Relaxed point defects in NS2O (P-1)

Each is one defect in a periodic cell, named by the atoms that it adds and removes. Nearby atoms may have rearranged, and its site needn't be the most stable one. Unless it was free, the lattice is the bulk crystal's, which may come from another functional.

Cl in place of one S atom (ClN16O16S31, charge +1), loosely relaxed in r2SCAN+rVV10:
64
Lattice="6.4787 7.6048 -0.1892 -0.4881 -3.6919 9.5176 9.7873 -7.4621 0.1805" pbc="T T T"
O 5.523 2.372 0.67
O 9.51 2.39 0.702
S 0.964 0.121 0.836
O 6.756 -5.109 0.957
S 9.312 -0.719 1.222
O 11.091 -5.944 1.322
S 5.237 -0.71 1.284
Cl 9.418 -3.835 1.415
S 13.311 -0.605 1.368
S 4.515 2.002 1.666
S 8.577 1.966 1.743
S 12.423 2.03 1.891
N 4.352 0.513 1.984
N 8.489 0.451 2.007
S 6.871 5.328 2.029
S 4.34 -2.36 2.058
S 12.458 -2.314 2.065
N 0.793 -0.704 2.123
S 8.316 -2.367 2.162
N 12.423 0.532 2.204
N 5.154 -2.551 3.504
N 13.224 -2.542 3.519
N 7.155 5.125 3.621
N 8.824 -2.178 3.698
O 6.312 2.726 3.736
O 3.554 -4.418 4.183
O 8.277 -4.582 4.279
O 11.358 -4.095 4.32
S 6.924 3.854 4.448
S 4.71 -3.593 4.55
S 12.648 -3.447 4.622
S 8.843 -3.339 4.738
S 2.964 -0.025 4.759
S 10.995 0.092 5.032
S 8.745 -7.501 5.096
S 6.926 0.105 5.058
O 3.752 1.133 5.194
O 9.904 -6.724 5.539
O 7.958 1.048 5.502
O 5.429 -6.452 5.654
N 2.858 -1.208 5.729
N 6.623 -1.061 6.014
N 10.736 -1.059 6.017
N 8.225 -8.561 6.082
S 3.534 -1.311 7.243
N 5.497 3.375 7.197
N 7.449 -4.135 7.367
S 8.987 -8.821 7.538
N 3.493 -4.246 7.451
N 11.565 -4.108 7.473
S 7.424 -1.246 7.462
S 11.418 -1.203 7.526
S 7.377 -5.632 7.689
S 5.467 1.921 7.673
S 11.461 -5.607 7.765
S 3.17 -5.67 7.926
S 2.612 -2.942 8
S 14.474 -2.822 8.088
S 6.614 -2.957 8.199
S 10.612 -2.949 8.19
O 8.556 1.792 8.705
O 6.547 -6.042 8.824
O 10.471 -6.023 8.765
O 4.66 1.6 8.852

Cl in place of one S atom (ClN16O16S31, charge -1), loosely relaxed in r2SCAN+rVV10:
64
Lattice="6.4787 7.6048 -0.1892 -0.4881 -3.6919 9.5176 9.7873 -7.4621 0.1805" pbc="T T T"
O 5.396 2.432 0.816
O 9.641 2.354 0.916
O 11.067 -5.108 1.022
O 7.18 -5.15 1.075
S 9.439 -0.75 1.093
S 5.111 -0.68 1.199
S 1.121 -0.758 1.307
S 13.375 -0.65 1.321
Cl 8.497 -2.521 1.363
S 8.571 1.827 1.776
S 4.391 1.987 1.783
S 6.796 5.126 1.822
S 4.284 -2.399 1.904
N 8.475 0.293 1.864
S 12.672 2.036 1.89
N 4.211 0.478 1.979
S 10.139 -5.556 2.064
S 12.525 -2.336 2.059
N 12.507 0.529 2.106
N 10.026 -7.065 2.3
N 7.526 4.995 3.313
N 13.277 -2.464 3.539
N 4.873 -2.417 3.451
O 6.14 2.948 3.963
O 10.161 3.037 3.951
O 11.805 -4.435 4.202
O 7.481 -4.103 4.21
S 7.174 3.909 4.343
S 4.565 -3.463 4.525
S 12.881 -3.518 4.585
S 8.623 -3.257 4.593
N 8.519 -1.77 4.665
S 7.23 -0.447 4.812
S 2.973 0.043 4.932
S 11.151 -0.058 5.003
S 8.603 -7.513 5.144
O 8.12 0.7 5.123
O 12.059 1.073 5.214
O 3.924 1.09 5.308
O 9.538 -6.454 5.53
N 2.661 -1.051 5.964
N 11 -1.079 6.127
N 6.418 -0.952 6.075
N 8.364 -8.647 6.152
N 5.915 3.397 7.23
N 3.209 -4.101 7.289
S 9.54 2.001 7.348
N 7.453 -4.118 7.505
N 11.596 -4.083 7.48
S 3.375 -1.229 7.451
S 7.224 -1.161 7.542
S 5.744 1.895 7.503
S 9.092 -8.775 7.641
S 7.096 -5.603 7.638
S 11.639 -1.191 7.63
S 11.453 -5.59 7.704
S 2.468 -2.897 8.165
S 6.515 -2.914 8.213
S 14.78 -2.895 8.159
S 10.746 -2.905 8.286
O 5.896 -5.932 8.425
O 4.726 1.532 8.494
O 8.719 1.592 8.491
O 10.537 -6.047 8.754

Cl in place of one S atom (ClN16O16S31, atomic moments summing to 0.7 μB), loosely relaxed in r2SCAN+rVV10:
64
Lattice="6.4787 7.6048 -0.1892 -0.4881 -3.6919 9.5176 9.7873 -7.4621 0.1805" pbc="T T T"
O 5.45 2.378 0.765
O 9.506 2.347 0.916
O 11.108 -5.103 0.997
O 7.152 -5.12 1.058
S 9.423 -0.738 1.065
Cl 8.526 -2.532 1.319
S 1.109 -0.76 1.281
S 5.102 -0.717 1.291
S 13.337 -0.63 1.309
S 4.426 1.993 1.742
S 6.768 5.132 1.809
S 8.55 1.791 1.882
S 12.628 2.06 1.854
S 10.173 -5.544 2.035
S 4.224 -2.401 2.009
N 8.505 0.252 1.967
N 4.22 0.499 2.004
S 12.509 -2.324 2.062
N 12.462 0.555 2.077
N 10.035 -7.051 2.269
N 7.483 5.014 3.306
N 4.848 -2.472 3.542
N 13.286 -2.453 3.528
O 6.157 2.926 3.959
O 10.13 2.966 3.998
O 11.914 -4.497 4.208
O 7.553 -4.045 4.23
S 7.148 3.932 4.344
S 8.727 -3.2 4.39
S 4.555 -3.556 4.587
S 12.96 -3.536 4.568
N 8.599 -1.714 4.638
S 7.311 -0.565 4.798
S 2.929 -0.054 4.911
S 11.24 0.041 4.992
S 8.653 -7.52 5.104
O 7.964 0.649 5.285
O 4.024 0.855 5.262
O 5.716 -6.473 5.407
O 9.529 -6.406 5.479
N 6.575 -1.394 6.045
N 2.529 -1.095 5.97
N 11.025 -0.977 6.109
N 8.401 -8.612 6.151
N 5.834 3.48 7.222
N 3.221 -4.118 7.371
N 11.592 -4.019 7.43
S 3.302 -1.247 7.436
S 9.555 1.982 7.419
N 7.38 -3.995 7.5
S 7.155 -1.182 7.544
S 5.662 1.975 7.462
S 7.133 -5.508 7.573
S 11.431 -5.527 7.64
S 11.65 -1.133 7.614
S 9.077 -8.692 7.666
S 2.435 -2.915 8.204
S 10.729 -2.846 8.236
S 14.75 -2.807 8.195
O 6.038 -5.942 8.444
S 6.472 -2.919 8.384
O 8.676 1.544 8.506
O 4.697 1.571 8.49
O 10.479 -5.973 8.66

Cl in place of one S atom (ClN16O16S31, charge +1), loosely relaxed in HSE06:
64
Lattice="6.4787 7.6048 -0.1892 -0.4881 -3.6919 9.5176 9.7873 -7.4621 0.1805" pbc="T T T"
O 9.155 2.84 0.316
S 10.166 -0.134 0.637
O 5.485 2.391 0.76
O 11.091 -5.087 1.027
O 7.071 -5.217 1.108
S 1.079 -0.714 1.317
S 5.185 -0.678 1.271
S 8.616 2.117 1.445
S 13.434 -0.655 1.493
N 9.112 0.684 1.516
S 4.471 2 1.717
S 6.718 5.204 1.839
S 4.283 -2.338 1.965
N 4.292 0.522 1.975
S 10.177 -5.514 2.064
Cl 8.363 -2.482 2.208
S 12.526 -2.315 2.19
N 10.028 -6.999 2.303
S 6.294 -5.606 2.267
N 12.676 0.52 2.375
N 7.418 5.058 3.327
N 4.945 -2.498 3.466
N 13.283 -2.527 3.638
N 9.112 -2.417 3.697
O 10.129 3.009 3.81
O 6.244 2.898 3.894
O 11.807 -4.452 4.34
S 7.154 3.944 4.318
O 7.894 -4.543 4.371
S 4.602 -3.597 4.452
S 12.917 -3.578 4.664
S 8.826 -3.506 4.724
S 6.951 -0.154 4.767
S 2.942 -0.075 4.853
O 8.009 0.752 5.159
O 3.933 0.919 5.22
S 8.772 -7.471 5.261
S 11.166 -0.143 5.304
O 5.561 -6.617 5.684
O 9.751 -6.497 5.72
N 6.523 -1.184 5.794
N 2.606 -1.116 5.901
N 8.403 -8.567 6.236
N 10.899 -1.023 6.509
S 7.177 -1.274 7.308
N 5.732 3.45 7.279
N 3.241 -4.094 7.376
S 3.303 -1.24 7.392
S 9.485 2.039 7.431
N 7.3 -4.152 7.501
N 10.981 -3.973 7.529
S 5.455 1.977 7.482
S 9.05 -8.756 7.742
S 11.34 -5.444 7.653
S 7.207 -5.634 7.782
S 2.404 -2.881 8.128
S 6.326 -2.94 8.072
S 11.294 -1.134 8.063
S 10.014 -2.887 8.235
S 14.61 -2.83 8.178
O 4.338 1.645 8.349
O 8.484 1.675 8.408
O 6.181 -6.105 8.688
O 10.797 -6.162 8.762

Cl in place of one S atom (ClN16O16S31, atomic moments summing to 0.6 μB), loosely relaxed in HSE06:
64
Lattice="6.4787 7.6048 -0.1892 -0.4881 -3.6919 9.5176 9.7873 -7.4621 0.1805" pbc="T T T"
O 5.451 2.358 0.789
O 9.495 2.332 0.944
O 11.105 -5.112 1.033
O 7.147 -5.132 1.091
S 9.422 -0.745 1.065
S 1.113 -0.765 1.303
S 5.126 -0.732 1.316
S 13.34 -0.64 1.324
Cl 8.545 -2.517 1.35
S 4.438 1.961 1.746
S 6.751 5.154 1.812
S 8.552 1.768 1.889
S 12.634 2.035 1.864
S 10.18 -5.563 2.049
S 4.221 -2.39 2.009
N 8.51 0.253 1.959
N 4.249 0.486 2.004
S 12.489 -2.308 2.06
N 12.476 0.549 2.075
N 10.047 -7.05 2.27
N 7.455 5.006 3.299
N 4.834 -2.492 3.535
N 13.249 -2.46 3.52
O 6.148 2.944 3.952
O 10.125 2.978 3.992
O 11.904 -4.481 4.204
O 7.567 -4.005 4.241
S 7.133 3.937 4.323
S 8.728 -3.17 4.383
S 12.938 -3.528 4.548
S 4.547 -3.559 4.566
N 8.578 -1.708 4.641
S 7.315 -0.573 4.813
S 2.947 -0.057 4.936
S 11.244 0.034 5.001
S 8.668 -7.522 5.121
O 7.984 0.624 5.287
O 4.034 0.839 5.271
O 5.712 -6.494 5.41
O 9.54 -6.423 5.482
N 6.577 -1.395 6.041
N 2.558 -1.083 5.983
N 11.032 -0.969 6.103
N 8.426 -8.6 6.156
N 5.818 3.483 7.223
N 3.206 -4.122 7.379
N 11.57 -4.009 7.43
S 3.32 -1.271 7.437
S 9.551 1.999 7.422
N 7.377 -3.998 7.514
S 7.158 -1.191 7.519
S 5.654 1.998 7.451
S 7.13 -5.489 7.569
S 11.419 -5.497 7.629
S 11.651 -1.147 7.601
S 9.091 -8.709 7.661
S 2.429 -2.911 8.187
S 10.715 -2.829 8.21
S 14.741 -2.799 8.171
O 6.046 -5.928 8.418
S 6.482 -2.911 8.377
O 8.676 1.55 8.484
O 4.695 1.583 8.453
O 10.475 -5.956 8.623

Cl in place of one S atom (ClN16O16S31, charge -1), loosely relaxed in HSE06:
64
Lattice="6.4787 7.6048 -0.1892 -0.4881 -3.6919 9.5176 9.7873 -7.4621 0.1805" pbc="T T T"
O 5.396 2.418 0.842
O 9.632 2.336 0.951
O 7.173 -5.164 1.097
O 11.062 -5.116 1.055
S 9.438 -0.748 1.089
S 5.129 -0.693 1.227
S 1.128 -0.761 1.332
S 13.372 -0.659 1.334
Cl 8.497 -2.489 1.361
S 8.574 1.803 1.786
S 4.402 1.961 1.787
S 6.779 5.146 1.83
S 4.273 -2.383 1.913
N 8.481 0.294 1.863
S 12.674 2.013 1.888
N 4.237 0.474 1.979
S 10.144 -5.573 2.075
S 12.502 -2.322 2.058
N 12.515 0.527 2.098
N 10.038 -7.063 2.301
N 7.502 4.981 3.309
N 13.241 -2.476 3.529
N 4.855 -2.431 3.45
O 10.168 3.045 3.945
O 6.135 2.961 3.955
O 11.801 -4.43 4.193
O 7.5 -4.065 4.22
S 7.163 3.906 4.324
S 4.564 -3.466 4.509
S 12.863 -3.519 4.562
S 8.634 -3.23 4.578
N 8.513 -1.764 4.706
S 7.239 -0.465 4.842
S 11.162 -0.061 5.012
S 2.981 0.029 4.953
O 8.134 0.664 5.138
S 8.626 -7.52 5.161
O 12.068 1.051 5.217
O 3.921 1.068 5.312
O 9.551 -6.473 5.537
N 2.683 -1.045 5.977
N 11.013 -1.066 6.121
N 6.423 -0.952 6.084
N 8.391 -8.633 6.159
N 5.893 3.402 7.227
N 3.198 -4.099 7.293
S 9.541 2.023 7.346
S 3.392 -1.25 7.45
N 7.436 -4.113 7.505
N 11.573 -4.074 7.48
S 7.233 -1.17 7.525
S 5.728 1.919 7.485
S 9.102 -8.788 7.642
S 7.101 -5.582 7.625
S 11.637 -1.206 7.619
S 11.44 -5.56 7.695
S 2.461 -2.891 8.147
S 14.767 -2.888 8.138
S 6.519 -2.907 8.203
S 10.725 -2.89 8.257
O 5.92 -5.928 8.396
O 4.721 1.547 8.458
O 8.719 1.603 8.461
O 10.531 -6.026 8.72

One O vacancy (N16O15S32), loosely relaxed in r2SCAN+rVV10:
63
Lattice="6.4787 7.6048 -0.1892 -0.4881 -3.6919 9.5176 9.7873 -7.4621 0.1805" pbc="T T T"
O 5.417 2.384 0.698
O 9.481 2.428 0.701
O 7.124 -5.147 0.925
O 11.166 -5.082 0.864
S 1.077 -0.665 1.346
S 5.136 -0.655 1.332
S 9.19 -0.595 1.338
S 13.272 -0.584 1.329
S 4.437 2.036 1.729
S 8.487 2.09 1.722
S 12.611 2.109 1.756
S 10.178 -5.424 1.89
S 6.678 5.267 1.894
S 4.285 -2.336 2.078
S 8.355 -2.285 2.086
S 12.406 -2.263 2.068
N 4.256 0.553 2.069
N 8.299 0.609 2.064
N 12.408 0.625 2.074
N 9.996 -6.901 2.244
N 7.422 5.093 3.368
N 13.148 -2.429 3.542
N 5.033 -2.478 3.556
N 9.088 -2.397 3.571
O 6.122 2.97 3.947
O 10.203 3.014 3.951
O 7.942 -4.595 4.219
O 11.813 -4.521 4.159
S 7.124 3.96 4.36
S 4.726 -3.605 4.555
S 8.862 -3.515 4.595
S 12.835 -3.54 4.552
S 2.838 -0.025 4.973
S 6.987 0.01 4.959
S 11.078 0.057 4.976
S 8.723 -7.4 5.142
O 3.86 0.947 5.372
O 7.988 0.999 5.372
O 5.56 -6.533 5.603
N 8.341 -8.641 6.044
N 2.54 -1.15 5.98
N 6.691 -1.123 5.953
N 10.786 -1.083 5.965
N 5.82 3.373 7.24
N 7.502 -4.167 7.436
N 11.439 -4.125 7.396
S 3.327 -1.286 7.439
S 7.441 -1.276 7.429
S 11.525 -1.227 7.448
S 9.126 -8.819 7.52
N 3.371 -4.171 7.452
S 5.62 1.894 7.588
S 11.193 -5.608 7.709
S 3.198 -5.656 7.785
S 7.326 -5.651 7.771
S 14.733 -2.864 8.131
S 2.496 -2.971 8.205
S 6.597 -2.967 8.16
S 10.658 -2.899 8.204
O 4.618 1.571 8.605
O 8.699 1.591 8.626
O 6.325 -6.002 8.781
O 10.267 -5.925 8.802

One O vacancy (N16O15S32, charge +2), loosely relaxed in r2SCAN+rVV10:
63
Lattice="6.4787 7.6048 -0.1892 -0.4881 -3.6919 9.5176 9.7873 -7.4621 0.1805" pbc="T T T"
O 9.274 2.478 0.719
O 7.151 -5.227 0.888
O 5.583 2.369 0.859
S 9.131 -0.6 1.201
S 0.922 -0.715 1.346
S 5.181 -0.715 1.315
S 13.161 -0.619 1.327
S 9.785 -5.482 1.521
S 12.57 2.103 1.693
S 4.542 1.988 1.82
S 8.508 2.053 1.886
S 8.378 -2.335 1.979
N 12.306 0.625 2.014
S 4.326 -2.39 2.08
S 12.27 -2.272 2.101
N 4.313 0.487 2.064
S 6.563 5.332 2.126
N 10.032 -6.824 2.184
N 8.415 0.539 2.152
N 5.125 -2.534 3.532
N 8.928 -2.287 3.528
N 7.521 5.145 3.465
N 13.064 -2.451 3.556
O 8.204 -4.701 3.793
O 11.644 -4.505 4.061
O 6.159 3.102 4.129
O 3.758 -4.59 4.193
S 8.812 -3.533 4.443
S 12.715 -3.607 4.514
S 7.262 3.999 4.466
S 4.808 -3.635 4.561
S 6.99 -0.049 4.931
S 11.012 0.028 4.925
S 2.958 -0.01 4.957
S 8.684 -7.599 5.201
O 7.95 0.985 5.333
O 12.072 0.969 5.303
O 3.881 1.061 5.348
O 9.666 -6.589 5.588
N 10.705 -1.091 5.939
N 2.736 -1.144 5.969
N 6.68 -1.141 5.973
N 8.405 -8.705 6.243
N 5.762 3.462 7.184
N 7.349 -4.091 7.334
S 3.479 -1.254 7.449
S 11.487 -1.225 7.4
S 5.603 1.944 7.44
N 3.419 -4.166 7.527
N 11.521 -4.113 7.484
S 7.4 -1.209 7.461
S 7.251 -5.595 7.635
S 9.151 -8.74 7.717
S 3.074 -5.634 7.826
S 11.349 -5.598 7.827
S 2.593 -2.899 8.228
S 6.595 -2.916 8.227
S 10.627 -2.889 8.172
S 14.861 -2.856 8.325
O 4.864 1.576 8.639
O 8.468 1.74 8.6
O 6.468 -6.005 8.802
O 10.335 -5.943 8.836

One O vacancy (N16O15S32, charge -1, atomic moments summing to 0.6 μB), loosely relaxed in r2SCAN+rVV10:
63
Lattice="6.4787 7.6048 -0.1892 -0.4881 -3.6919 9.5176 9.7873 -7.4621 0.1805" pbc="T T T"
O 5.391 2.386 0.704
O 9.432 2.486 0.804
O 11.303 -5.115 0.947
O 7.04 -5.143 0.963
S 1.064 -0.685 1.207
S 5.184 -0.697 1.314
S 9.148 -0.535 1.332
S 13.214 -0.59 1.416
S 4.416 1.991 1.723
S 6.678 5.237 1.746
S 10.147 -5.464 1.78
S 8.41 2.123 1.788
S 12.536 2.112 1.8
N 9.89 -6.951 2.029
S 4.335 -2.382 2.047
S 8.34 -2.257 2.034
N 4.289 0.501 2.044
S 12.293 -2.251 2.126
N 8.217 0.63 2.076
N 12.347 0.632 2.139
N 7.387 5.132 3.243
N 5.071 -2.519 3.535
N 13.033 -2.49 3.595
N 8.982 -2.312 3.565
O 5.946 3.139 3.93
O 7.856 -4.533 4.145
O 3.634 -4.528 4.183
O 11.554 -4.494 4.172
S 6.978 4.112 4.314
S 4.662 -3.563 4.582
S 12.654 -3.609 4.575
S 8.716 -3.431 4.579
S 2.71 -0.198 4.969
S 6.844 0.058 4.979
S 11.03 0.078 4.979
O 7.858 1.047 5.358
S 9.861 -7.025 5.531
O 3.431 0.962 5.536
O 5.541 -6.535 5.592
N 2.815 -1.51 5.8
N 10.758 -1.084 5.947
N 6.58 -1.076 5.981
N 9.088 -8.356 6.056
N 5.806 3.342 7.126
N 7.464 -4.142 7.378
S 3.446 -1.467 7.355
S 7.367 -1.252 7.435
S 11.512 -1.277 7.421
N 3.521 -4.364 7.5
N 11.537 -4.179 7.507
S 9.511 -8.817 7.635
S 5.513 1.903 7.556
S 7.388 -5.639 7.687
S 9.733 1.775 7.659
S 11.255 -5.649 7.887
S 14.813 -2.772 7.93
S 2.622 -3.121 8.157
S 6.581 -2.972 8.165
S 10.628 -2.934 8.164
O 8.681 1.489 8.643
O 4.519 1.671 8.606
O 6.495 -6.058 8.77
O 10.195 -5.839 8.897

One O vacancy (N16O15S32, charge +1, atomic moments summing to 0.7 μB), loosely relaxed in r2SCAN+rVV10:
63
Lattice="6.4787 7.6048 -0.1892 -0.4881 -3.6919 9.5176 9.7873 -7.4621 0.1805" pbc="T T T"
O 10.803 -5.212 0.6
O 5.384 2.409 0.727
O 9.47 2.437 0.789
O 7.14 -5.254 0.919
S 1.029 -0.735 1.29
S 5.147 -0.667 1.336
S 9.174 -0.628 1.348
S 13.206 -0.634 1.451
S 4.394 2.016 1.733
S 12.598 2.092 1.75
S 10.033 -5.513 1.81
S 8.49 2.056 1.809
S 6.692 5.206 1.921
S 4.314 -2.363 2.08
S 8.332 -2.329 2.071
N 4.239 0.526 2.055
N 8.3 0.565 2.104
N 12.359 0.627 2.141
S 12.281 -2.29 2.183
N 9.993 -6.979 2.263
N 7.539 5.038 3.348
N 5.058 -2.494 3.559
N 9.021 -2.437 3.574
N 13.03 -2.508 3.654
O 6.089 3.048 3.987
O 3.856 -4.668 4.201
O 7.967 -4.694 4.222
O 11.725 -4.65 4.159
S 7.205 3.922 4.358
S 12.742 -3.689 4.596
S 4.808 -3.617 4.576
S 8.815 -3.553 4.601
S 8.339 -7.68 4.779
S 2.987 0.008 4.981
S 6.991 0.043 5.007
S 11.071 -0.026 4.969
O 12.253 0.789 5.305
O 3.983 1.008 5.38
O 7.927 1.096 5.42
N 9.009 -8.114 6.049
N 2.663 -1.099 5.998
N 6.704 -1.07 6.024
N 10.634 -1.027 6.054
N 5.809 3.445 7.181
S 9.39 -8.73 7.424
N 3.431 -4.132 7.42
N 7.472 -4.064 7.478
N 11.403 -4.031 7.481
S 3.397 -1.245 7.482
S 7.4 -1.185 7.527
S 11.421 -1.16 7.51
S 3.259 -5.622 7.725
S 7.33 -5.565 7.738
S 14.586 -2.772 7.705
S 5.614 2.004 7.675
S 11.287 -5.533 7.761
S 2.548 -2.951 8.193
S 6.569 -2.894 8.238
S 10.579 -2.841 8.292
O 4.449 1.691 8.497
O 8.772 1.603 8.567
O 6.353 -6.007 8.736
O 10.385 -5.971 8.83
